Relaxed structures from a DFT study of an adlayer of atomic Zn on Ir(111)

They can include metastable forms and reference structures, such as a clean host or a free molecule. Learned potentials proposed many of the starting structures, and made any amorphous part.

A slab (Ir96Zn10), relaxed in rev-vdW-DF2 with the first 64 atoms held:
106
Lattice="10.9144 0 0 -5.4572 9.4522 0 0 0 27.5" pbc="T T F"
Ir 1.364 0.788 6
Ir 4.093 0.788 6
Ir 6.822 0.788 6
Ir 9.55 0.788 6
Ir 0 3.151 6
Ir 2.729 3.151 6
Ir 5.457 3.151 6
Ir 8.186 3.151 6
Ir -1.364 5.514 6
Ir 1.364 5.514 6
Ir 4.093 5.514 6
Ir 6.822 5.514 6
Ir -2.729 7.877 6
Ir 0 7.877 6
Ir 2.729 7.877 6
Ir 5.457 7.877 6
Ir 0 0 8.228
Ir 2.729 0 8.228
Ir 5.457 0 8.228
Ir 8.186 0 8.228
Ir -1.364 2.363 8.228
Ir 1.364 2.363 8.228
Ir 4.093 2.363 8.228
Ir 6.822 2.363 8.228
Ir -2.729 4.726 8.228
Ir 0 4.726 8.228
Ir 2.729 4.726 8.228
Ir 5.457 4.726 8.228
Ir -4.093 7.089 8.228
Ir -1.364 7.089 8.228
Ir 1.364 7.089 8.228
Ir 4.093 7.089 8.228
Ir 0 1.575 10.456
Ir 2.729 1.575 10.456
Ir 5.457 1.575 10.456
Ir 8.186 1.575 10.456
Ir -1.364 3.938 10.456
Ir 1.364 3.938 10.456
Ir 4.093 3.938 10.456
Ir 6.822 3.938 10.456
Ir -2.729 6.301 10.456
Ir 0 6.301 10.456
Ir 2.729 6.301 10.456
Ir 5.457 6.301 10.456
Ir -4.093 8.665 10.456
Ir -1.364 8.665 10.456
Ir 1.364 8.665 10.456
Ir 4.093 8.665 10.456
Ir 1.364 0.788 12.684
Ir 4.093 0.788 12.684
Ir 6.822 0.788 12.684
Ir 9.55 0.788 12.684
Ir 0 3.151 12.684
Ir 2.729 3.151 12.684
Ir 5.457 3.151 12.684
Ir 8.186 3.151 12.684
Ir -1.364 5.514 12.684
Ir 1.364 5.514 12.684
Ir 4.093 5.514 12.684
Ir 6.822 5.514 12.684
Ir -2.729 7.877 12.684
Ir 0 7.877 12.684
Ir 2.729 7.877 12.684
Ir 5.457 7.877 12.684
Ir -1.359 2.354 14.896
Ir 1.375 2.363 14.909
Ir 4.098 2.357 14.905
Ir 6.833 2.361 14.9
Ir -2.722 4.724 14.892
Ir 0.008 4.723 14.919
Ir 2.736 4.726 14.903
Ir 5.468 4.721 14.902
Ir -4.09 7.087 14.895
Ir -1.354 7.083 14.922
Ir 1.379 7.089 14.912
Ir 4.096 7.076 14.907
Ir -5.449 9.448 14.889
Ir -2.716 9.447 14.911
Ir 0.008 9.445 14.904
Ir 2.728 9.447 14.906
Ir 0.005 1.563 17.09
Ir 2.775 1.588 17.149
Ir 5.465 1.586 17.074
Ir 8.163 1.589 17.131
Ir -1.362 3.922 17.093
Ir 1.411 3.944 17.144
Ir 4.116 3.927 17.073
Ir 6.796 3.915 17.123
Ir -2.733 6.294 17.095
Ir 0.04 6.31 17.143
Ir 2.729 6.281 17.127
Ir 5.465 6.263 17.131
Ir -4.094 8.662 17.09
Ir -1.324 8.68 17.145
Ir 1.354 8.662 17.126
Ir 4.111 8.665 17.076
Zn 2.808 0.027 19.234
Zn 8.193 0.019 19.185
Zn 1.442 2.392 19.234
Zn -2.691 4.731 19.213
Zn 0.112 4.768 19.234
Zn -1.258 7.141 19.235
Zn 4.123 7.069 19.187
Zn 0.041 0.011 19.284
Zn -1.367 2.373 19.252
Zn -4.074 7.062 19.251

A slab (Ir96Zn10), relaxed in rev-vdW-DF2 with the first 64 atoms held:
106
Lattice="10.9144 0 0 -5.4572 9.4522 0 0 0 27.5" pbc="T T F"
Ir 1.364 0.788 6
Ir 4.093 0.788 6
Ir 6.822 0.788 6
Ir 9.55 0.788 6
Ir 0 3.151 6
Ir 2.729 3.151 6
Ir 5.457 3.151 6
Ir 8.186 3.151 6
Ir -1.364 5.514 6
Ir 1.364 5.514 6
Ir 4.093 5.514 6
Ir 6.822 5.514 6
Ir -2.729 7.877 6
Ir 0 7.877 6
Ir 2.729 7.877 6
Ir 5.457 7.877 6
Ir 0 0 8.228
Ir 2.729 0 8.228
Ir 5.457 0 8.228
Ir 8.186 0 8.228
Ir -1.364 2.363 8.228
Ir 1.364 2.363 8.228
Ir 4.093 2.363 8.228
Ir 6.822 2.363 8.228
Ir -2.729 4.726 8.228
Ir 0 4.726 8.228
Ir 2.729 4.726 8.228
Ir 5.457 4.726 8.228
Ir -4.093 7.089 8.228
Ir -1.364 7.089 8.228
Ir 1.364 7.089 8.228
Ir 4.093 7.089 8.228
Ir 0 1.575 10.456
Ir 2.729 1.575 10.456
Ir 5.457 1.575 10.456
Ir 8.186 1.575 10.456
Ir -1.364 3.938 10.456
Ir 1.364 3.938 10.456
Ir 4.093 3.938 10.456
Ir 6.822 3.938 10.456
Ir -2.729 6.301 10.456
Ir 0 6.301 10.456
Ir 2.729 6.301 10.456
Ir 5.457 6.301 10.456
Ir -4.093 8.665 10.456
Ir -1.364 8.665 10.456
Ir 1.364 8.665 10.456
Ir 4.093 8.665 10.456
Ir 1.364 0.788 12.684
Ir 4.093 0.788 12.684
Ir 6.822 0.788 12.684
Ir 9.55 0.788 12.684
Ir 0 3.151 12.684
Ir 2.729 3.151 12.684
Ir 5.457 3.151 12.684
Ir 8.186 3.151 12.684
Ir -1.364 5.514 12.684
Ir 1.364 5.514 12.684
Ir 4.093 5.514 12.684
Ir 6.822 5.514 12.684
Ir -2.729 7.877 12.684
Ir 0 7.877 12.684
Ir 2.729 7.877 12.684
Ir 5.457 7.877 12.684
Ir -1.356 2.35 14.919
Ir 1.365 2.358 14.898
Ir 4.101 2.358 14.897
Ir 6.837 2.36 14.899
Ir -2.727 4.722 14.898
Ir 0.013 4.719 14.898
Ir 2.733 4.728 14.898
Ir 5.468 4.731 14.902
Ir -4.094 7.09 14.92
Ir -1.36 7.09 14.898
Ir 1.38 7.089 14.919
Ir 4.102 7.087 14.91
Ir -5.45 9.445 14.91
Ir -2.727 9.44 14.902
Ir 0.011 9.441 14.899
Ir 2.74 9.446 14.908
Ir 0.03 1.581 17.126
Ir 2.763 1.585 17.072
Ir 5.436 1.587 17.069
Ir 8.168 1.58 17.127
Ir -1.354 3.932 17.101
Ir 1.406 3.914 17.133
Ir 4.101 3.904 17.072
Ir 6.801 3.916 17.139
Ir -2.718 6.295 17.102
Ir 0.011 6.295 17.101
Ir 2.739 6.273 17.126
Ir 5.461 6.273 17.134
Ir -4.066 8.675 17.134
Ir -1.355 8.694 17.139
Ir 1.351 8.678 17.127
Ir 4.101 8.66 17.117
Zn 0.067 0.041 19.213
Zn 8.13 0.032 19.213
Zn 0.052 3.087 19.223
Zn 8.159 3.087 19.225
Zn 1.445 5.501 19.223
Zn 6.769 5.502 19.224
Zn 4.091 7.01 19.213
Zn -2.745 7.928 19.224
Zn 0.041 7.932 19.225
Zn -1.351 5.506 19.282

A slab (Ir96Zn12), relaxed in rev-vdW-DF2 with the first 64 atoms held:
108
Lattice="10.9144 0 0 -5.4572 9.4522 0 0 0 27.5" pbc="T T F"
Ir 1.364 0.788 6
Ir 4.093 0.788 6
Ir 6.822 0.788 6
Ir 9.55 0.788 6
Ir 0 3.151 6
Ir 2.729 3.151 6
Ir 5.457 3.151 6
Ir 8.186 3.151 6
Ir -1.364 5.514 6
Ir 1.364 5.514 6
Ir 4.093 5.514 6
Ir 6.822 5.514 6
Ir -2.729 7.877 6
Ir 0 7.877 6
Ir 2.729 7.877 6
Ir 5.457 7.877 6
Ir 0 0 8.228
Ir 2.729 0 8.228
Ir 5.457 0 8.228
Ir 8.186 0 8.228
Ir -1.364 2.363 8.228
Ir 1.364 2.363 8.228
Ir 4.093 2.363 8.228
Ir 6.822 2.363 8.228
Ir -2.729 4.726 8.228
Ir 0 4.726 8.228
Ir 2.729 4.726 8.228
Ir 5.457 4.726 8.228
Ir -4.093 7.089 8.228
Ir -1.364 7.089 8.228
Ir 1.364 7.089 8.228
Ir 4.093 7.089 8.228
Ir 0 1.575 10.456
Ir 2.729 1.575 10.456
Ir 5.457 1.575 10.456
Ir 8.186 1.575 10.456
Ir -1.364 3.938 10.456
Ir 1.364 3.938 10.456
Ir 4.093 3.938 10.456
Ir 6.822 3.938 10.456
Ir -2.729 6.301 10.456
Ir 0 6.301 10.456
Ir 2.729 6.301 10.456
Ir 5.457 6.301 10.456
Ir -4.093 8.665 10.456
Ir -1.364 8.665 10.456
Ir 1.364 8.665 10.456
Ir 4.093 8.665 10.456
Ir 1.364 0.788 12.684
Ir 4.093 0.788 12.684
Ir 6.822 0.788 12.684
Ir 9.55 0.788 12.684
Ir 0 3.151 12.684
Ir 2.729 3.151 12.684
Ir 5.457 3.151 12.684
Ir 8.186 3.151 12.684
Ir -1.364 5.514 12.684
Ir 1.364 5.514 12.684
Ir 4.093 5.514 12.684
Ir 6.822 5.514 12.684
Ir -2.729 7.877 12.684
Ir 0 7.877 12.684
Ir 2.729 7.877 12.684
Ir 5.457 7.877 12.684
Ir -1.355 2.361 14.914
Ir 1.369 2.357 14.901
Ir 4.101 2.356 14.906
Ir 6.835 2.361 14.881
Ir -2.717 4.721 14.908
Ir 0.01 4.724 14.907
Ir 2.738 4.719 14.899
Ir 5.461 4.719 14.901
Ir -4.08 7.081 14.92
Ir -1.354 7.083 14.908
Ir 1.37 7.081 14.913
Ir 4.097 7.085 14.901
Ir -5.446 9.449 14.907
Ir -0.002 9.444 14.89
Ir 2.737 9.442 14.897
Ir -2.717 9.45 14.915
Ir 0.029 1.588 17.142
Ir 2.721 1.599 17.134
Ir 5.476 1.571 17.092
Ir 8.184 1.567 17.099
Ir 1.372 3.936 17.073
Ir 4.074 3.937 17.144
Ir 6.827 3.923 17.095
Ir -2.693 6.298 17.14
Ir 0 6.277 17.13
Ir 2.736 6.267 17.129
Ir 5.459 6.287 17.12
Ir -1.343 8.642 17.121
Ir -4.076 8.661 17.141
Ir 1.368 8.671 17.107
Ir 4.094 8.664 17.104
Ir -1.321 3.945 17.151
Zn -1.292 2.396 19.245
Zn 4.062 2.377 19.245
Zn -2.635 4.755 19.241
Zn 1.395 7.047 19.198
Zn 0.03 0.043 19.271
Zn 2.774 0.01 19.251
Zn 8.211 0.005 19.3
Zn 6.839 2.369 19.286
Zn 5.446 4.7 19.269
Zn -4.03 7.063 19.274
Zn 4.089 7.055 19.262
Zn -0.016 9.423 19.265

A slab (Ir96Zn12), relaxed in rev-vdW-DF2 with the first 64 atoms held:
108
Lattice="10.9144 0 0 -5.4572 9.4522 0 0 0 27.5" pbc="T T F"
Ir 1.364 0.788 6
Ir 4.093 0.788 6
Ir 6.822 0.788 6
Ir 9.55 0.788 6
Ir 0 3.151 6
Ir 2.729 3.151 6
Ir 5.457 3.151 6
Ir 8.186 3.151 6
Ir -1.364 5.514 6
Ir 1.364 5.514 6
Ir 4.093 5.514 6
Ir 6.822 5.514 6
Ir -2.729 7.877 6
Ir 0 7.877 6
Ir 2.729 7.877 6
Ir 5.457 7.877 6
Ir 0 0 8.228
Ir 2.729 0 8.228
Ir 5.457 0 8.228
Ir 8.186 0 8.228
Ir -1.364 2.363 8.228
Ir 1.364 2.363 8.228
Ir 4.093 2.363 8.228
Ir 6.822 2.363 8.228
Ir -2.729 4.726 8.228
Ir 0 4.726 8.228
Ir 2.729 4.726 8.228
Ir 5.457 4.726 8.228
Ir -4.093 7.089 8.228
Ir -1.364 7.089 8.228
Ir 1.364 7.089 8.228
Ir 4.093 7.089 8.228
Ir 0 1.575 10.456
Ir 2.729 1.575 10.456
Ir 5.457 1.575 10.456
Ir 8.186 1.575 10.456
Ir -1.364 3.938 10.456
Ir 1.364 3.938 10.456
Ir 4.093 3.938 10.456
Ir 6.822 3.938 10.456
Ir -2.729 6.301 10.456
Ir 0 6.301 10.456
Ir 2.729 6.301 10.456
Ir 5.457 6.301 10.456
Ir -4.093 8.665 10.456
Ir -1.364 8.665 10.456
Ir 1.364 8.665 10.456
Ir 4.093 8.665 10.456
Ir 1.364 0.788 12.684
Ir 4.093 0.788 12.684
Ir 6.822 0.788 12.684
Ir 9.55 0.788 12.684
Ir 0 3.151 12.684
Ir 2.729 3.151 12.684
Ir 5.457 3.151 12.684
Ir 8.186 3.151 12.684
Ir -1.364 5.514 12.684
Ir 1.364 5.514 12.684
Ir 4.093 5.514 12.684
Ir 6.822 5.514 12.684
Ir -2.729 7.877 12.684
Ir 0 7.877 12.684
Ir 2.729 7.877 12.684
Ir 5.457 7.877 12.684
Ir -1.359 2.358 14.908
Ir 1.37 2.368 14.894
Ir 4.101 2.352 14.892
Ir 6.835 2.356 14.89
Ir -2.721 4.719 14.912
Ir 0.004 4.716 14.911
Ir 2.741 4.719 14.914
Ir 5.471 4.724 14.892
Ir -4.08 7.081 14.9
Ir -1.352 7.082 14.896
Ir 1.375 7.09 14.911
Ir 4.092 7.082 14.894
Ir -5.447 9.446 14.907
Ir -2.715 9.444 14.9
Ir 0.01 9.449 14.912
Ir 2.735 9.45 14.908
Ir 0.014 1.572 17.114
Ir 2.739 1.572 17.092
Ir 5.475 1.589 17.106
Ir 8.171 1.584 17.108
Ir 4.116 3.925 17.107
Ir 6.818 3.916 17.106
Ir 1.354 3.955 17.135
Ir -2.695 6.308 17.125
Ir 0.003 6.299 17.073
Ir 2.709 6.302 17.135
Ir 5.465 6.294 17.092
Ir -1.353 8.632 17.125
Ir -4.078 8.656 17.132
Ir 4.103 8.654 17.114
Ir -1.345 3.95 17.152
Ir 1.364 8.641 17.152
Zn 8.151 0.026 19.239
Zn 9.51 2.38 19.239
Zn -2.706 4.721 19.224
Zn 2.681 4.753 19.241
Zn 0.016 9.435 19.224
Zn 10.909 0.003 19.3
Zn 4.135 2.344 19.262
Zn 1.365 2.406 19.252
Zn 5.494 4.699 19.262
Zn -4.041 7.049 19.262
Zn 4.056 7.067 19.253
Zn -2.668 9.427 19.262

A slab (Ir96Zn12), relaxed in rev-vdW-DF2 with the first 64 atoms held:
108
Lattice="10.9144 0 0 -5.4572 9.4522 0 0 0 27.5" pbc="T T F"
Ir 1.364 0.788 6
Ir 4.093 0.788 6
Ir 6.822 0.788 6
Ir 9.55 0.788 6
Ir 0 3.151 6
Ir 2.729 3.151 6
Ir 5.457 3.151 6
Ir 8.186 3.151 6
Ir -1.364 5.514 6
Ir 1.364 5.514 6
Ir 4.093 5.514 6
Ir 6.822 5.514 6
Ir -2.729 7.877 6
Ir 0 7.877 6
Ir 2.729 7.877 6
Ir 5.457 7.877 6
Ir 0 0 8.228
Ir 2.729 0 8.228
Ir 5.457 0 8.228
Ir 8.186 0 8.228
Ir -1.364 2.363 8.228
Ir 1.364 2.363 8.228
Ir 4.093 2.363 8.228
Ir 6.822 2.363 8.228
Ir -2.729 4.726 8.228
Ir 0 4.726 8.228
Ir 2.729 4.726 8.228
Ir 5.457 4.726 8.228
Ir -4.093 7.089 8.228
Ir -1.364 7.089 8.228
Ir 1.364 7.089 8.228
Ir 4.093 7.089 8.228
Ir 0 1.575 10.456
Ir 2.729 1.575 10.456
Ir 5.457 1.575 10.456
Ir 8.186 1.575 10.456
Ir -1.364 3.938 10.456
Ir 1.364 3.938 10.456
Ir 4.093 3.938 10.456
Ir 6.822 3.938 10.456
Ir -2.729 6.301 10.456
Ir 0 6.301 10.456
Ir 2.729 6.301 10.456
Ir 5.457 6.301 10.456
Ir -4.093 8.665 10.456
Ir -1.364 8.665 10.456
Ir 1.364 8.665 10.456
Ir 4.093 8.665 10.456
Ir 1.364 0.788 12.684
Ir 4.093 0.788 12.684
Ir 6.822 0.788 12.684
Ir 9.55 0.788 12.684
Ir 0 3.151 12.684
Ir 2.729 3.151 12.684
Ir 5.457 3.151 12.684
Ir 8.186 3.151 12.684
Ir -1.364 5.514 12.684
Ir 1.364 5.514 12.684
Ir 4.093 5.514 12.684
Ir 6.822 5.514 12.684
Ir -2.729 7.877 12.684
Ir 0 7.877 12.684
Ir 2.729 7.877 12.684
Ir 5.457 7.877 12.684
Ir -1.356 2.362 14.905
Ir 1.368 2.356 14.901
Ir 4.1 2.361 14.905
Ir 6.834 2.356 14.902
Ir -2.718 4.718 14.895
Ir 0.005 4.721 14.895
Ir 2.732 4.723 14.91
Ir 5.467 4.727 14.909
Ir -4.087 7.084 14.905
Ir -1.357 7.088 14.884
Ir 1.375 7.083 14.906
Ir 4.1 7.084 14.905
Ir -2.726 9.444 14.898
Ir 0.013 9.444 14.898
Ir 2.734 9.449 14.904
Ir -5.446 9.45 14.9
Ir 8.228 1.548 17.122
Ir -0.023 1.551 17.126
Ir 2.739 1.561 17.111
Ir 5.469 1.562 17.112
Ir -1.355 3.916 17.128
Ir 1.361 3.936 17.107
Ir 4.103 3.939 17.13
Ir 6.843 3.935 17.108
Ir -2.71 6.298 17.094
Ir -0.004 6.299 17.096
Ir 2.755 6.319 17.137
Ir 5.449 6.322 17.136
Ir -4.116 8.671 17.137
Ir -1.356 8.651 17.105
Ir 1.402 8.667 17.137
Ir 4.101 8.678 17.076
Zn 1.346 2.348 19.218
Zn 6.866 2.348 19.216
Zn 1.43 7.119 19.242
Zn 6.777 7.122 19.239
Zn 4.103 2.355 19.291
Zn -2.691 4.696 19.267
Zn -0.011 4.695 19.269
Zn 2.741 4.786 19.27
Zn 5.464 4.789 19.267
Zn -1.352 7.082 19.29
Zn -2.769 9.431 19.263
Zn 0.064 9.428 19.264

A slab (Ir96Zn12), relaxed in rev-vdW-DF2 with the first 64 atoms held:
108
Lattice="10.9144 0 0 -5.4572 9.4522 0 0 0 27.5" pbc="T T F"
Ir 1.364 0.788 6
Ir 4.093 0.788 6
Ir 6.822 0.788 6
Ir 9.55 0.788 6
Ir 0 3.151 6
Ir 2.729 3.151 6
Ir 5.457 3.151 6
Ir 8.186 3.151 6
Ir -1.364 5.514 6
Ir 1.364 5.514 6
Ir 4.093 5.514 6
Ir 6.822 5.514 6
Ir -2.729 7.877 6
Ir 0 7.877 6
Ir 2.729 7.877 6
Ir 5.457 7.877 6
Ir 0 0 8.228
Ir 2.729 0 8.228
Ir 5.457 0 8.228
Ir 8.186 0 8.228
Ir -1.364 2.363 8.228
Ir 1.364 2.363 8.228
Ir 4.093 2.363 8.228
Ir 6.822 2.363 8.228
Ir -2.729 4.726 8.228
Ir 0 4.726 8.228
Ir 2.729 4.726 8.228
Ir 5.457 4.726 8.228
Ir -4.093 7.089 8.228
Ir -1.364 7.089 8.228
Ir 1.364 7.089 8.228
Ir 4.093 7.089 8.228
Ir 0 1.575 10.456
Ir 2.729 1.575 10.456
Ir 5.457 1.575 10.456
Ir 8.186 1.575 10.456
Ir -1.364 3.938 10.456
Ir 1.364 3.938 10.456
Ir 4.093 3.938 10.456
Ir 6.822 3.938 10.456
Ir -2.729 6.301 10.456
Ir 0 6.301 10.456
Ir 2.729 6.301 10.456
Ir 5.457 6.301 10.456
Ir -4.093 8.665 10.456
Ir -1.364 8.665 10.456
Ir 1.364 8.665 10.456
Ir 4.093 8.665 10.456
Ir 1.364 0.788 12.684
Ir 4.093 0.788 12.684
Ir 6.822 0.788 12.684
Ir 9.55 0.788 12.684
Ir 0 3.151 12.684
Ir 2.729 3.151 12.684
Ir 5.457 3.151 12.684
Ir 8.186 3.151 12.684
Ir -1.364 5.514 12.684
Ir 1.364 5.514 12.684
Ir 4.093 5.514 12.684
Ir 6.822 5.514 12.684
Ir -2.729 7.877 12.684
Ir 0 7.877 12.684
Ir 2.729 7.877 12.684
Ir 5.457 7.877 12.684
Ir -1.351 2.361 14.915
Ir 1.377 2.359 14.91
Ir 4.092 2.351 14.898
Ir 6.83 2.357 14.89
Ir -2.715 4.723 14.915
Ir 0.013 4.722 14.91
Ir 2.727 4.714 14.898
Ir 5.466 4.72 14.89
Ir -4.08 7.087 14.915
Ir -1.352 7.085 14.91
Ir 1.363 7.077 14.898
Ir 4.102 7.083 14.89
Ir -5.444 9.45 14.915
Ir -2.716 9.448 14.91
Ir -0.001 9.44 14.898
Ir 2.738 9.446 14.89
Ir 0.039 1.583 17.144
Ir 2.724 1.564 17.124
Ir 5.47 1.571 17.107
Ir 8.188 1.566 17.096
Ir -1.326 3.946 17.144
Ir 1.36 3.927 17.124
Ir 4.106 3.934 17.107
Ir 6.824 3.929 17.096
Ir -2.69 6.309 17.144
Ir -0.004 6.29 17.124
Ir 2.742 6.297 17.107
Ir 5.46 6.292 17.096
Ir -4.054 8.672 17.144
Ir -1.368 8.653 17.124
Ir 1.378 8.66 17.107
Ir 4.096 8.655 17.096
Zn 0.113 0.048 19.24
Zn 4.093 2.348 19.225
Zn -1.251 2.411 19.24
Zn 2.729 4.711 19.225
Zn -2.615 4.774 19.24
Zn -3.979 7.137 19.24
Zn 1.364 7.074 19.225
Zn 0 9.437 19.225
Zn 8.248 0.022 19.287
Zn 6.884 2.385 19.287
Zn 5.52 4.748 19.287
Zn 4.155 7.111 19.287

A slab (Ir96Zn14), relaxed in rev-vdW-DF2 with the first 64 atoms held:
110
Lattice="10.9144 0 0 -5.4572 9.4522 0 0 0 27.5" pbc="T T F"
Ir 1.364 0.788 6
Ir 4.093 0.788 6
Ir 6.822 0.788 6
Ir 9.55 0.788 6
Ir 0 3.151 6
Ir 2.729 3.151 6
Ir 5.457 3.151 6
Ir 8.186 3.151 6
Ir -1.364 5.514 6
Ir 1.364 5.514 6
Ir 4.093 5.514 6
Ir 6.822 5.514 6
Ir -2.729 7.877 6
Ir 0 7.877 6
Ir 2.729 7.877 6
Ir 5.457 7.877 6
Ir 0 0 8.228
Ir 2.729 0 8.228
Ir 5.457 0 8.228
Ir 8.186 0 8.228
Ir -1.364 2.363 8.228
Ir 1.364 2.363 8.228
Ir 4.093 2.363 8.228
Ir 6.822 2.363 8.228
Ir -2.729 4.726 8.228
Ir 0 4.726 8.228
Ir 2.729 4.726 8.228
Ir 5.457 4.726 8.228
Ir -4.093 7.089 8.228
Ir -1.364 7.089 8.228
Ir 1.364 7.089 8.228
Ir 4.093 7.089 8.228
Ir 0 1.575 10.456
Ir 2.729 1.575 10.456
Ir 5.457 1.575 10.456
Ir 8.186 1.575 10.456
Ir -1.364 3.938 10.456
Ir 1.364 3.938 10.456
Ir 4.093 3.938 10.456
Ir 6.822 3.938 10.456
Ir -2.729 6.301 10.456
Ir 0 6.301 10.456
Ir 2.729 6.301 10.456
Ir 5.457 6.301 10.456
Ir -4.093 8.665 10.456
Ir -1.364 8.665 10.456
Ir 1.364 8.665 10.456
Ir 4.093 8.665 10.456
Ir 1.364 0.788 12.684
Ir 4.093 0.788 12.684
Ir 6.822 0.788 12.684
Ir 9.55 0.788 12.684
Ir 0 3.151 12.684
Ir 2.729 3.151 12.684
Ir 5.457 3.151 12.684
Ir 8.186 3.151 12.684
Ir -1.364 5.514 12.684
Ir 1.364 5.514 12.684
Ir 4.093 5.514 12.684
Ir 6.822 5.514 12.684
Ir -2.729 7.877 12.684
Ir 0 7.877 12.684
Ir 2.729 7.877 12.684
Ir 5.457 7.877 12.684
Ir -1.358 2.366 14.906
Ir 1.369 2.364 14.899
Ir 4.099 2.358 14.89
Ir 6.832 2.358 14.886
Ir -2.72 4.723 14.906
Ir 0.008 4.725 14.904
Ir 2.731 4.718 14.897
Ir 5.463 4.726 14.886
Ir -4.081 7.082 14.909
Ir -1.355 7.085 14.906
Ir 1.363 7.081 14.902
Ir 4.096 7.086 14.896
Ir -2.72 9.446 14.901
Ir 0.001 9.448 14.895
Ir 2.736 9.444 14.898
Ir -5.448 9.451 14.905
Ir 0.01 1.577 17.131
Ir 2.745 1.574 17.107
Ir 5.466 1.578 17.113
Ir 8.187 1.571 17.107
Ir -1.341 3.949 17.139
Ir 1.36 3.945 17.127
Ir 4.106 3.931 17.113
Ir 6.821 3.928 17.101
Ir -2.696 6.299 17.137
Ir -0.007 6.289 17.124
Ir 2.739 6.29 17.115
Ir 5.464 6.29 17.11
Ir -1.351 8.646 17.128
Ir -4.077 8.657 17.132
Ir 1.368 8.665 17.117
Ir 4.102 8.66 17.121
Zn -2.629 4.77 19.249
Zn 1.347 7.066 19.23
Zn 0.025 0.002 19.306
Zn 8.195 0.011 19.299
Zn -1.344 2.417 19.278
Zn 1.37 2.408 19.273
Zn 4.101 2.354 19.306
Zn 6.844 2.372 19.299
Zn 2.687 4.715 19.276
Zn 5.487 4.72 19.297
Zn -4.019 7.059 19.276
Zn 4.116 7.075 19.296
Zn -2.675 9.417 19.274
Zn -0.017 9.407 19.279

A slab (Ir96Zn14), relaxed in rev-vdW-DF2 with the first 64 atoms held:
110
Lattice="10.9144 0 0 -5.4572 9.4522 0 0 0 27.5" pbc="T T F"
Ir 1.364 0.788 6
Ir 4.093 0.788 6
Ir 6.822 0.788 6
Ir 9.55 0.788 6
Ir 0 3.151 6
Ir 2.729 3.151 6
Ir 5.457 3.151 6
Ir 8.186 3.151 6
Ir -1.364 5.514 6
Ir 1.364 5.514 6
Ir 4.093 5.514 6
Ir 6.822 5.514 6
Ir -2.729 7.877 6
Ir 0 7.877 6
Ir 2.729 7.877 6
Ir 5.457 7.877 6
Ir 0 0 8.228
Ir 2.729 0 8.228
Ir 5.457 0 8.228
Ir 8.186 0 8.228
Ir -1.364 2.363 8.228
Ir 1.364 2.363 8.228
Ir 4.093 2.363 8.228
Ir 6.822 2.363 8.228
Ir -2.729 4.726 8.228
Ir 0 4.726 8.228
Ir 2.729 4.726 8.228
Ir 5.457 4.726 8.228
Ir -4.093 7.089 8.228
Ir -1.364 7.089 8.228
Ir 1.364 7.089 8.228
Ir 4.093 7.089 8.228
Ir 0 1.575 10.456
Ir 2.729 1.575 10.456
Ir 5.457 1.575 10.456
Ir 8.186 1.575 10.456
Ir -1.364 3.938 10.456
Ir 1.364 3.938 10.456
Ir 4.093 3.938 10.456
Ir 6.822 3.938 10.456
Ir -2.729 6.301 10.456
Ir 0 6.301 10.456
Ir 2.729 6.301 10.456
Ir 5.457 6.301 10.456
Ir -4.093 8.665 10.456
Ir -1.364 8.665 10.456
Ir 1.364 8.665 10.456
Ir 4.093 8.665 10.456
Ir 1.364 0.788 12.684
Ir 4.093 0.788 12.684
Ir 6.822 0.788 12.684
Ir 9.55 0.788 12.684
Ir 0 3.151 12.684
Ir 2.729 3.151 12.684
Ir 5.457 3.151 12.684
Ir 8.186 3.151 12.684
Ir -1.364 5.514 12.684
Ir 1.364 5.514 12.684
Ir 4.093 5.514 12.684
Ir 6.822 5.514 12.684
Ir -2.729 7.877 12.684
Ir 0 7.877 12.684
Ir 2.729 7.877 12.684
Ir 5.457 7.877 12.684
Ir -1.359 2.369 14.908
Ir 1.372 2.369 14.907
Ir 4.1 2.362 14.902
Ir 6.828 2.362 14.902
Ir -2.722 4.722 14.903
Ir 0.006 4.721 14.898
Ir 2.733 4.722 14.904
Ir 5.463 4.722 14.903
Ir -4.078 7.083 14.907
Ir -1.351 7.081 14.909
Ir 1.366 7.081 14.906
Ir 4.092 7.083 14.904
Ir -5.451 9.448 14.883
Ir -2.724 9.448 14.894
Ir 0.006 9.449 14.899
Ir 2.736 9.446 14.894
Ir 0.008 1.563 17.105
Ir 2.738 1.569 17.115
Ir 5.466 1.571 17.129
Ir 8.193 1.568 17.113
Ir 4.093 3.939 17.129
Ir 6.839 3.938 17.13
Ir -1.346 3.951 17.138
Ir 1.362 3.954 17.137
Ir -2.705 6.29 17.132
Ir 0.009 6.284 17.129
Ir 2.724 6.292 17.136
Ir 5.466 6.297 17.109
Ir -4.085 8.663 17.11
Ir -1.358 8.655 17.112
Ir 1.379 8.655 17.113
Ir 4.105 8.664 17.109
Zn 0.012 7.841 19.234
Zn 1.369 0.799 19.288
Zn 4.096 0.787 19.296
Zn 6.846 0.787 19.3
Zn 9.568 0.799 19.291
Zn 0.011 3.245 19.252
Zn 2.69 3.19 19.278
Zn 5.47 3.163 19.306
Zn 8.245 3.185 19.281
Zn 4.063 5.527 19.275
Zn 6.877 5.525 19.274
Zn -2.696 7.826 19.273
Zn 2.723 7.831 19.276
Zn 5.469 7.868 19.293
